Relaxed structures from a DFT study of Co at the coincidence interface of Cu(001) with TiN(001)

They can include metastable forms and reference structures, such as a clean host or a free molecule. Learned potentials proposed many of the starting structures, and made any amorphous part.

A periodic cell (CoCu104N36Ti36, net moment 1.6 μB), relaxed in r2SCAN with the first 31 atoms held:
177
Lattice="-7.5849 5.0566 0 -5.0566 -7.5849 0 3.7924 -2.5283 23.6599" pbc="T T T"
Ti -2.956 -7.203 19.231
Ti -5.434 -5.484 19.231
N -3.381 -5.057 19.236
Ti -1.305 -4.626 19.229
Ti -8.009 -3.838 19.235
Ti -3.754 -2.96 19.229
N -1.678 -2.529 19.236
Ti 0.374 -2.102 19.231
N 2.525 -1.682 19.234
Ti -2.104 -0.383 19.231
N -0.001 -0.001 19.191
Ti -4.635 1.309 19.235
N -2.529 1.681 19.234
N -0.866 -6.723 19.313
N 0.861 -4.191 19.315
N -5.921 -3.395 19.315
Ti -6.322 -1.265 19.269
N -4.193 -0.863 19.313
Cu -1.182 -6.408 21.412
Cu 1.172 -3.877 21.412
Cu -6.232 -3.709 21.412
Cu -3.877 -1.178 21.412
Cu -6.346 -6.317 21.674
Cu -3.788 -6.297 21.678
Cu -1.272 -1.289 21.678
Cu 1.286 -1.269 21.674
Cu -1.25 -8.886 21.751
Cu -3.756 -3.778 21.751
Cu -1.303 -3.808 21.751
Cu -3.809 1.3 21.751
Cu -6.322 -1.265 21.855
Cu -10.063 -3.838 1.545
Cu -4.997 1.222 1.544
Cu -5.018 -6.362 1.558
Cu -7.537 -3.831 1.552
Cu -4.999 -3.842 1.567
Cu -2.478 -3.83 1.564
Cu -10.051 -1.293 1.565
Cu -7.532 -1.319 1.551
Cu -5.004 -1.295 1.558
Cu -2.488 -1.31 1.572
Cu -7.54 1.235 1.565
Cu -2.475 1.233 1.553
Cu -7.525 3.759 1.551
Cu -11.293 -2.586 3.335
Cu -8.774 -2.596 3.347
Cu -8.763 -0.058 3.349
Cu -6.245 -0.056 3.334
Cu -1.191 -0.063 3.348
Cu -6.239 2.469 3.336
Cu -6.251 -5.109 3.353
Cu -3.717 -5.117 3.359
Cu -6.241 -2.587 3.35
Cu -3.719 -2.587 3.363
Cu -1.181 -2.583 3.36
Cu -3.713 -0.047 3.351
Cu -3.72 2.473 3.354
Cu -4.951 -6.416 5.122
Cu -10.032 -3.88 5.147
Cu -4.965 -3.869 5.143
Cu -2.412 -3.88 5.143
Cu -10.01 -1.354 5.124
Cu -7.473 -1.333 5.125
Cu -4.962 -1.317 5.132
Cu -2.423 -1.335 5.138
Cu 0.128 -1.337 5.133
Cu -7.453 1.188 5.141
Cu -4.974 1.191 5.139
Cu -2.427 1.196 5.137
Cu -7.498 -3.859 5.155
Cu -6.185 -5.16 6.902
Cu -3.655 -5.22 6.898
Cu -8.778 -2.595 6.903
Cu -6.213 -2.563 6.926
Cu -3.697 -2.619 6.884
Cu -1.084 -2.609 6.881
Cu -8.647 -0.11 6.913
Cu -3.673 -0.079 6.907
Cu -1.107 -0.079 6.92
Cu -3.723 2.424 6.919
Cu -3.655 -7.728 6.997
Cu -6.177 -0.065 7.007
Cu -6.189 2.414 7.031
Cu -7.556 -3.869 8.499
Cu -2.304 -3.91 8.486
Cu -4.894 -3.943 8.618
Cu -2.441 -1.358 8.581
Cu -2.329 -6.45 8.741
Cu 0.081 -1.408 8.731
Cu -4.783 1.115 8.746
Cu -2.262 1.171 8.729
Cu -4.831 -6.458 8.819
Cu -4.944 -1.439 8.825
Cu -7.42 -1.285 8.8
Cu -10.127 -4.027 9.157
Cu -7.203 1.187 9.17
Cu -3.43 -4.898 10.272
Cu -6.293 -3.149 10.328
Cu -1.578 -2.69 10.331
Cu -3.524 -0.224 10.422
Cu -8.132 -5.031 10.49
Cu -8.612 -2.563 10.453
Cu -1.082 -0.231 10.48
Cu -1.065 -5.086 10.814
Cu -3.445 -7.262 10.893
Cu -3.994 -2.627 10.948
Cu -5.666 -5.459 10.988
Cu 0.618 -2.017 11.048
Co -6.196 -0.88 11.041
Cu -5.125 1.43 11.081
Ti -3.383 -5.035 12.949
N -1.304 -4.627 12.939
N -3.01 -7.144 12.954
N -5.531 -5.448 12.986
Ti -10.082 -4.154 12.992
N -8.055 -3.762 13.01
Ti -5.971 -3.351 12.966
N -3.834 -2.91 12.967
Ti -1.751 -2.459 12.953
N 0.373 -2.089 13.014
Ti -8.462 -1.684 12.997
N -6.358 -1.213 12.991
Ti -4.249 -0.789 12.998
N -2.154 -0.387 12.998
Ti -0.072 0.027 13.009
Ti -6.853 0.866 13.006
N -4.682 1.307 13.028
Ti -2.576 1.678 12.992
N -5.089 -7.562 15.031
N -7.615 -5.878 15.038
N -3.403 -5.036 15.011
N -10.143 -4.19 15.032
N -5.929 -3.349 15.04
N -1.725 -2.51 15.019
Ti -2.98 -7.143 15.063
Ti -5.504 -5.442 15.061
Ti -1.308 -4.614 15.076
Ti -8.026 -3.771 15.092
Ti -3.831 -2.929 15.061
Ti 0.388 -2.087 15.063
N -8.457 -1.664 15.051
Ti -6.35 -1.246 15.07
N -4.252 -0.819 15.056
Ti -2.147 -0.406 15.096
N -6.782 0.861 15.056
Ti -4.681 1.295 15.074
Ti -2.537 -9.258 17.159
N -2.963 -7.155 17.184
Ti -0.854 -6.731 17.181
N -5.487 -5.466 17.183
Ti -3.375 -5.048 17.153
N -1.279 -4.626 17.19
Ti 0.818 -4.211 17.187
N -8.017 -3.782 17.207
Ti -5.917 -3.357 17.188
N -3.812 -2.94 17.186
Ti -1.709 -2.517 17.157
N 0.403 -2.1 17.184
N -6.336 -1.254 17.214
Ti -4.23 -0.835 17.189
N -2.125 -0.41 17.198
Ti -0.018 0.008 17.155
N -4.656 1.272 17.2
Ti -2.541 1.693 17.158
Cu -2.49 -7.58 23.4
Cu 0.03 -7.633 23.435
Cu -7.529 -5.052 23.435
Cu -5.055 -5.064 23.402
Cu -2.479 -5.112 23.434
Cu -0.001 -5.076 23.436
Cu 0.05 -2.563 23.395
Cu 2.518 -2.568 23.439
Cu -5.008 -2.54 23.431
Cu -2.521 -2.522 23.445
Cu -5.033 0.002 23.437
Cu -2.521 -0.042 23.397
Cu 0.027 -0.02 23.423

A periodic cell (Cu105N36Ti36), relaxed in r2SCAN with the first 31 atoms held:
177
Lattice="-7.5849 5.0566 0 -5.0566 -7.5849 0 3.7924 -2.5283 23.6599" pbc="T T T"
Ti -2.956 -7.203 19.231
Ti -5.434 -5.484 19.231
N -3.381 -5.057 19.236
Ti -1.305 -4.626 19.229
Ti -8.009 -3.838 19.235
Ti -3.754 -2.96 19.229
N -1.678 -2.529 19.236
Ti 0.374 -2.102 19.231
N 2.525 -1.682 19.234
Ti -2.104 -0.383 19.231
N -0.001 -0.001 19.191
Ti -4.635 1.309 19.235
N -2.529 1.681 19.234
N -0.866 -6.723 19.313
N 0.861 -4.191 19.315
N -5.921 -3.395 19.315
Ti -6.322 -1.265 19.269
N -4.193 -0.863 19.313
Cu -1.182 -6.408 21.412
Cu 1.172 -3.877 21.412
Cu -6.232 -3.709 21.412
Cu -3.877 -1.178 21.412
Cu -6.346 -6.317 21.674
Cu -3.788 -6.297 21.678
Cu -1.272 -1.289 21.678
Cu 1.286 -1.269 21.674
Cu -1.25 -8.886 21.751
Cu -3.756 -3.778 21.751
Cu -1.303 -3.808 21.751
Cu -3.809 1.3 21.751
Cu -6.322 -1.265 21.855
Cu -10.063 -3.836 1.542
Cu -7.536 -3.829 1.55
Cu -4.997 1.223 1.542
Cu -7.525 3.762 1.549
Cu -5.018 -6.361 1.556
Cu -5 -3.84 1.567
Cu -2.478 -3.828 1.561
Cu -10.05 -1.291 1.563
Cu -7.532 -1.317 1.551
Cu -5.004 -1.293 1.557
Cu -2.488 -1.308 1.569
Cu -7.539 1.238 1.564
Cu -2.475 1.234 1.551
Cu -11.293 -2.583 3.333
Cu -8.775 -2.593 3.343
Cu -6.241 -2.584 3.349
Cu -8.764 -0.053 3.347
Cu -6.246 -0.052 3.332
Cu -1.19 -0.061 3.346
Cu -3.712 -0.044 3.348
Cu -6.239 2.473 3.333
Cu -3.72 2.476 3.348
Cu -6.251 -5.107 3.351
Cu -3.717 -5.115 3.356
Cu -3.718 -2.585 3.36
Cu -1.182 -2.579 3.356
Cu -4.951 -6.412 5.119
Cu -10.032 -3.875 5.144
Cu -7.498 -3.855 5.148
Cu -4.965 -3.867 5.139
Cu -2.412 -3.876 5.142
Cu -10.009 -1.351 5.122
Cu -7.474 -1.328 5.12
Cu -4.962 -1.313 5.126
Cu -2.423 -1.332 5.136
Cu 0.128 -1.334 5.132
Cu -7.454 1.194 5.136
Cu -4.973 1.196 5.132
Cu -2.428 1.199 5.134
Cu -6.186 -5.157 6.898
Cu -3.653 -5.216 6.894
Cu -8.778 -2.591 6.902
Cu -6.213 -2.559 6.917
Cu -3.698 -2.614 6.882
Cu -1.084 -2.606 6.88
Cu -8.647 -0.103 6.912
Cu -3.677 -0.073 6.904
Cu -1.108 -0.075 6.917
Cu -3.72 2.429 6.911
Cu -3.655 -7.723 6.993
Cu -6.176 -0.059 6.997
Cu -6.187 2.419 7.025
Cu -7.555 -3.866 8.495
Cu -2.303 -3.906 8.49
Cu -4.893 -3.935 8.607
Cu -2.442 -1.352 8.573
Cu -2.332 -6.443 8.74
Cu 0.084 -1.402 8.726
Cu -4.784 1.128 8.741
Cu -2.266 1.175 8.724
Cu -4.834 -6.451 8.814
Cu -4.943 -1.433 8.824
Cu -7.426 -1.286 8.782
Cu -10.126 -4.018 9.154
Cu -7.218 1.195 9.15
Cu -3.444 -4.897 10.268
Cu -6.288 -3.156 10.323
Cu -1.579 -2.671 10.327
Cu -8.608 -2.555 10.443
Cu -3.515 -0.22 10.42
Cu -8.134 -5.026 10.488
Cu -1.075 -0.223 10.473
Cu -1.086 -5.069 10.811
Cu -3.44 -7.259 10.894
Cu -3.989 -2.625 10.942
Cu -5.671 -5.457 10.994
Cu 0.621 -2.017 11.043
Cu -6.223 -0.852 10.961
Cu -5.124 1.428 11.08
Ti -3.384 -5.04 12.947
N -1.299 -4.629 12.929
Ti -1.751 -2.458 12.949
N -3.008 -7.144 12.953
N -5.531 -5.45 12.988
Ti -10.082 -4.149 12.991
N -8.054 -3.761 13.009
Ti -5.972 -3.339 12.977
N -3.84 -2.908 12.96
N 0.373 -2.088 13.011
Ti -8.441 -1.68 12.999
N -6.358 -1.221 12.997
Ti -4.257 -0.793 13.018
N -2.153 -0.388 12.998
Ti -0.075 0.021 13.006
Ti -6.851 0.869 13.029
N -4.687 1.3 13.022
Ti -2.577 1.673 12.988
N -3.402 -5.037 15.009
N -10.143 -4.189 15.031
N -5.928 -3.35 15.043
N -1.726 -2.51 15.017
N -0.032 0.022 15.03
N -2.559 1.706 15.037
Ti -2.979 -7.143 15.061
Ti -5.504 -5.445 15.059
Ti -1.311 -4.614 15.073
Ti -8.026 -3.775 15.091
Ti -3.826 -2.935 15.062
Ti 0.386 -2.088 15.063
N -8.458 -1.665 15.052
Ti -6.352 -1.247 15.093
N -4.252 -0.822 15.059
Ti -2.147 -0.405 15.094
N -6.781 0.862 15.061
Ti -4.678 1.3 15.074
Ti -2.538 -9.257 17.159
N -2.964 -7.155 17.183
Ti -0.854 -6.731 17.181
N -5.487 -5.467 17.182
Ti -3.375 -5.05 17.152
N -1.28 -4.627 17.189
Ti 0.819 -4.211 17.183
N -8.017 -3.782 17.207
Ti -5.918 -3.359 17.187
N -3.812 -2.942 17.186
Ti -1.708 -2.516 17.159
N 0.403 -2.098 17.185
N -6.335 -1.255 17.224
Ti -4.231 -0.836 17.184
N -2.124 -0.411 17.198
Ti -0.018 0.007 17.156
N -4.656 1.272 17.2
Ti -2.539 1.691 17.16
Cu -2.49 -7.579 23.399
Cu 0.03 -7.632 23.435
Cu -7.528 -5.051 23.434
Cu -5.055 -5.063 23.401
Cu -2.479 -5.11 23.433
Cu -0.002 -5.076 23.436
Cu 0.049 -2.562 23.394
Cu 2.517 -2.567 23.437
Cu -5.007 -2.539 23.431
Cu -2.522 -2.522 23.444
Cu -5.033 0.003 23.436
Cu -2.521 -0.041 23.395
Cu 0.027 -0.019 23.423

A periodic cell (CoCu104N36Ti36, net moment 1.7 μB), relaxed in r2SCAN with the first 31 atoms held:
177
Lattice="-7.5849 5.0566 0 -5.0566 -7.5849 0 3.7924 -2.5283 23.6599" pbc="T T T"
Ti -2.956 -7.203 19.231
Ti -5.434 -5.484 19.231
N -3.381 -5.057 19.236
Ti -1.305 -4.626 19.229
Ti -8.009 -3.838 19.235
Ti -3.754 -2.96 19.229
N -1.678 -2.529 19.236
Ti 0.374 -2.102 19.231
N 2.525 -1.682 19.234
Ti -2.104 -0.383 19.231
N -0.001 -0.001 19.191
Ti -4.635 1.309 19.235
N -2.529 1.681 19.234
N -0.866 -6.723 19.313
N 0.861 -4.191 19.315
N -5.921 -3.395 19.315
Ti -6.322 -1.265 19.269
N -4.193 -0.863 19.313
Cu -1.182 -6.408 21.412
Cu 1.172 -3.877 21.412
Cu -6.232 -3.709 21.412
Cu -3.877 -1.178 21.412
Cu -6.346 -6.317 21.674
Cu -3.788 -6.297 21.678
Cu -1.272 -1.289 21.678
Cu 1.286 -1.269 21.674
Cu -1.25 -8.886 21.751
Cu -3.756 -3.778 21.751
Cu -1.303 -3.808 21.751
Cu -3.809 1.3 21.751
Cu -6.322 -1.265 21.855
Cu -5.092 -6.332 1.55
Cu -10.142 -3.804 1.544
Cu -7.616 -3.793 1.544
Cu -5.079 1.254 1.543
Cu -2.553 1.263 1.543
Cu -5.076 -3.807 1.567
Cu -2.555 -3.8 1.562
Cu -10.128 -1.263 1.569
Cu -7.61 -1.281 1.56
Cu -5.084 -1.258 1.56
Cu -2.567 -1.279 1.567
Cu -7.618 1.267 1.567
Cu -7.602 3.79 1.552
Cu -6.366 -5.066 3.331
Cu -11.411 -2.534 3.344
Cu -6.36 -2.538 3.347
Cu -6.358 -0.005 3.35
Cu -1.308 -0.012 3.34
Cu -6.35 2.52 3.335
Cu -3.832 2.518 3.334
Cu -3.832 -5.073 3.356
Cu -8.896 -2.548 3.352
Cu -3.834 -2.535 3.359
Cu -1.302 -2.532 3.354
Cu -8.884 -0.01 3.359
Cu -3.825 0.003 3.352
Cu -5.128 -6.334 5.122
Cu -10.163 -3.828 5.146
Cu -7.643 -3.828 5.128
Cu -5.128 -3.818 5.127
Cu -2.577 -3.806 5.133
Cu -7.638 -1.283 5.126
Cu -5.107 -1.267 5.131
Cu -2.568 -1.261 5.145
Cu -0.033 -1.277 5.12
Cu -7.613 1.27 5.131
Cu -5.1 1.277 5.14
Cu -2.576 1.279 5.142
Cu -10.177 -1.291 5.155
Cu -3.891 -7.665 6.919
Cu -3.928 -5.099 6.911
Cu -8.903 -2.594 6.896
Cu -6.398 -2.572 6.894
Cu -3.861 -2.564 6.879
Cu -1.26 -2.51 6.907
Cu -8.895 0.003 6.882
Cu -6.388 0.011 6.905
Cu -3.85 0.036 6.887
Cu -1.309 0.047 6.917
Cu -6.422 -5.067 7.007
Cu -6.335 2.523 7.012
Cu -3.84 2.517 7.035
Cu -2.621 -6.449 8.493
Cu -2.584 -1.166 8.528
Cu -2.592 -3.815 8.553
Cu -5.158 -1.369 8.574
Cu -7.654 -3.695 8.737
Cu -7.674 -1.18 8.67
Cu -5.077 1.153 8.711
Cu -5.218 -6.357 8.79
Cu -5.103 -3.863 8.844
Cu -0.072 -1.246 8.796
Cu -7.652 1.315 8.803
Cu -10.118 -4.016 9.181
Cu -2.637 1.454 9.27
Cu -3.419 -5.199 10.28
Cu -1.693 -2.475 10.26
Cu -6.371 -2.44 10.443
Cu -9.037 -2.065 10.422
Cu -3.908 -0.557 10.365
Cu -6.349 0 10.416
Cu -3.965 -7.524 10.511
Cu 0.642 -2.383 10.948
Co -1.551 -0.18 10.916
Cu -5.728 -5.285 10.977
Cu -1.115 -4.703 10.978
Cu -3.987 -2.959 10.977
Cu -8.008 -4.142 11.066
Cu -4.605 1.63 11.053
Ti -1.662 -2.509 12.932
N -2.051 -0.403 12.921
Ti -5.004 -7.57 12.977
N -2.935 -7.167 12.994
N -5.464 -5.456 12.996
Ti -3.345 -5.088 12.958
N -1.237 -4.64 12.978
Ti -10.109 -4.138 13.002
N -7.994 -3.794 13.022
Ti -5.895 -3.347 13.021
N -3.782 -2.943 12.977
N 0.459 -2.121 12.979
Ti -8.362 -1.683 12.994
N -6.307 -1.266 13.017
Ti -4.258 -0.851 12.953
Ti -6.712 0.816 13.012
N -4.605 1.264 13.015
Ti -2.505 1.644 13.005
N -5.043 -7.584 15.025
N -7.568 -5.904 15.035
N -3.354 -5.052 15.019
N -10.101 -4.211 15.036
N -1.672 -2.525 15.006
N -4.198 -0.845 15.036
Ti -2.095 -0.431 15.046
Ti -2.927 -7.15 15.093
Ti -5.458 -5.471 15.069
Ti -1.259 -4.627 15.065
Ti -7.998 -3.8 15.078
N -5.885 -3.369 15.061
Ti -3.769 -2.945 15.062
Ti 0.431 -2.11 15.061
N -8.411 -1.681 15.055
Ti -6.302 -1.261 15.116
N -6.729 0.843 15.057
Ti -4.618 1.264 15.069
Ti -2.53 -9.266 17.159
Ti -5.053 -7.586 17.158
N -2.942 -7.164 17.196
Ti -0.832 -6.739 17.185
N -5.469 -5.476 17.186
Ti -3.361 -5.063 17.158
N -1.257 -4.632 17.188
Ti 0.85 -4.219 17.184
N -7.997 -3.791 17.201
Ti -5.89 -3.363 17.185
N -3.786 -2.948 17.186
Ti -1.686 -2.519 17.157
N 0.421 -2.108 17.183
N -6.314 -1.264 17.235
Ti -4.212 -0.845 17.188
N -2.103 -0.421 17.174
N -4.632 1.263 17.195
Ti -2.52 1.675 17.157
Cu -2.526 -7.564 23.398
Cu -0.01 -7.612 23.435
Cu -2.521 -5.088 23.441
Cu -0.041 -5.066 23.433
Cu -7.566 -5.039 23.437
Cu -5.093 -5.045 23.397
Cu 2.48 -2.556 23.433
Cu -5.046 -2.531 23.435
Cu -2.565 -2.502 23.438
Cu 0.009 -2.546 23.399
Cu -5.074 0.022 23.436
Cu -2.558 -0.029 23.396
Cu -0.014 -0.003 23.422

A periodic cell (CoCu105N36Ti36, net moment 1.4 μB), relaxed in r2SCAN with the first 31 atoms held:
178
Lattice="-7.5849 5.0566 0 -5.0566 -7.5849 0 3.7924 -2.5283 23.6599" pbc="T T T"
Ti -2.956 -7.203 19.231
Ti -5.434 -5.484 19.231
N -3.381 -5.057 19.236
Ti -1.305 -4.626 19.229
Ti -8.009 -3.838 19.235
Ti -3.754 -2.96 19.229
N -1.678 -2.529 19.236
Ti 0.374 -2.102 19.231
N 2.525 -1.682 19.234
Ti -2.104 -0.383 19.231
N -0.001 -0.001 19.191
Ti -4.635 1.309 19.235
N -2.529 1.681 19.234
N -0.866 -6.723 19.313
N 0.861 -4.191 19.315
N -5.921 -3.395 19.315
Ti -6.322 -1.265 19.269
N -4.193 -0.863 19.313
Cu -1.182 -6.408 21.412
Cu 1.172 -3.877 21.412
Cu -6.232 -3.709 21.412
Cu -3.877 -1.178 21.412
Cu -6.346 -6.317 21.674
Cu -3.788 -6.297 21.678
Cu -1.272 -1.289 21.678
Cu 1.286 -1.269 21.674
Cu -1.25 -8.886 21.751
Cu -3.756 -3.778 21.751
Cu -1.303 -3.808 21.751
Cu -3.809 1.3 21.751
Cu -6.322 -1.265 21.855
Cu -5.072 -6.329 1.517
Cu -10.122 -3.796 1.512
Cu -7.592 -3.785 1.513
Cu -5.057 -3.803 1.538
Cu -2.533 -3.792 1.53
Cu -10.105 -1.258 1.532
Cu -7.585 -1.277 1.528
Cu -5.067 -1.252 1.529
Cu -2.546 -1.27 1.533
Cu -7.594 1.275 1.539
Cu -5.059 1.257 1.514
Cu -2.528 1.269 1.513
Cu -7.579 3.801 1.517
Cu -6.329 -5.061 3.293
Cu -3.799 -5.076 3.297
Cu -11.383 -2.526 3.304
Cu -8.863 -2.533 3.3
Cu -6.329 -2.527 3.316
Cu -3.809 -2.525 3.304
Cu -1.27 -2.509 3.298
Cu -8.846 -0.004 3.304
Cu -6.326 -0.001 3.316
Cu -3.791 0.006 3.3
Cu -1.27 -0.001 3.304
Cu -6.323 2.535 3.29
Cu -3.798 2.53 3.27
Cu -7.623 -3.827 5.049
Cu -2.536 -3.791 5.035
Cu -5.034 1.301 5.047
Cu -5.076 -6.324 5.092
Cu -10.115 -3.807 5.078
Cu -5.059 -3.823 5.056
Cu -10.121 -1.272 5.084
Cu -7.608 -1.269 5.094
Cu -5.047 -1.258 5.093
Cu -2.536 -1.255 5.081
Cu 0.004 -1.26 5.089
Cu -7.598 1.297 5.052
Cu -2.541 1.279 5.076
Cu -6.321 0.103 6.749
Cu -3.773 -7.603 6.848
Cu -3.796 -5.049 6.849
Cu -6.336 -2.629 6.752
Cu -3.756 -2.574 6.832
Cu -1.301 0.015 6.847
Cu -8.901 0.05 6.829
Cu -6.399 -5.058 6.882
Cu -8.866 -2.604 6.858
Cu -1.276 -2.534 6.851
Cu -3.793 0.082 6.859
Cu -6.266 2.531 6.876
Cu -3.807 2.534 7.002
Cu -5.142 -1.334 8.329
Cu -7.516 -1.188 8.328
Cu -5.125 -6.282 8.489
Cu 0.054 -1.309 8.494
Cu -2.494 -6.426 8.568
Cu -2.584 -1.16 8.572
Cu -5.001 -3.83 8.706
Cu -2.538 -3.792 8.737
Cu -7.532 -3.732 8.726
Cu -5.137 1.213 8.723
Cu -7.658 1.302 8.709
Cu -2.64 1.342 9.026
Cu -10.024 -3.859 9.119
Cu -3.686 -5.359 10.278
Cu -1.389 -2.225 10.271
Cu -8.411 -1.762 10.302
Cu -4.255 -0.782 10.315
Cu -5.015 -7.588 10.379
Cu -6.108 -2.513 10.376
Cu -6.549 -0.015 10.374
Cu -6.061 -5.234 10.689
Cu -6.613 2.701 10.751
Cu -1.384 -4.555 10.978
Cu -3.687 -3.038 10.974
Cu -8.18 -3.999 11.068
Cu -2.201 -0.03 11.075
Cu -4.458 1.47 11.056
Co -2.852 -7.463 11.185
N -2.946 -7.179 13.041
N -5.49 -5.459 12.994
Ti -3.405 -5.064 12.967
N -1.257 -4.635 12.993
N -8.002 -3.803 13.047
Ti -5.897 -3.371 12.993
N -3.793 -2.953 12.984
Ti -1.654 -2.524 12.975
N 0.43 -2.137 12.982
Ti -8.358 -1.68 12.969
N -6.318 -1.268 13.03
Ti -4.269 -0.853 12.981
N -2.099 -0.413 13.018
Ti -0.013 -0.003 12.968
Ti -6.74 0.833 12.991
N -4.628 1.268 13.041
Ti -5.077 3.341 13.03
Ti -7.556 -5.866 13.053
Ti -2.945 -7.159 15.05
N -3.369 -5.057 15.026
N -1.686 -2.532 15.025
N 0 -0.003 15.028
N -7.581 -5.898 15.064
Ti -5.463 -5.476 15.093
Ti -1.271 -4.65 15.072
Ti -8.01 -3.777 15.097
N -5.895 -3.37 15.058
Ti -3.787 -2.944 15.071
Ti 0.417 -2.113 15.085
N -8.424 -1.685 15.055
Ti -6.317 -1.264 15.116
N -4.214 -0.848 15.053
Ti -2.113 -0.426 15.074
N -6.744 0.838 15.057
Ti -4.635 1.245 15.097
N -5.059 3.367 15.06
N -2.946 -7.166 17.183
Ti -0.829 -6.737 17.201
Ti -7.573 -5.899 17.164
N -5.472 -5.477 17.196
Ti -3.372 -5.061 17.164
N -1.265 -4.637 17.191
Ti 0.838 -4.219 17.189
N -8.005 -3.789 17.207
Ti -5.898 -3.369 17.19
N -3.792 -2.95 17.192
Ti -1.682 -2.527 17.161
N 0.416 -2.11 17.194
Ti 2.516 -1.689 17.17
N -6.321 -1.266 17.236
Ti -4.228 -0.848 17.195
N -2.11 -0.423 17.19
Ti 0 -0.002 17.165
N -4.638 1.261 17.205
Cu -2.515 -7.56 23.38
Cu 0 -7.61 23.419
Cu -2.507 -5.088 23.422
Cu -0.031 -5.061 23.419
Cu -7.552 -5.032 23.417
Cu -5.082 -5.042 23.381
Cu 2.488 -2.554 23.416
Cu -5.032 -2.525 23.42
Cu -2.556 -2.498 23.423
Cu 0.019 -2.543 23.383
Cu -5.063 0.024 23.418
Cu -2.548 -0.026 23.382
Cu -0.003 0 23.407
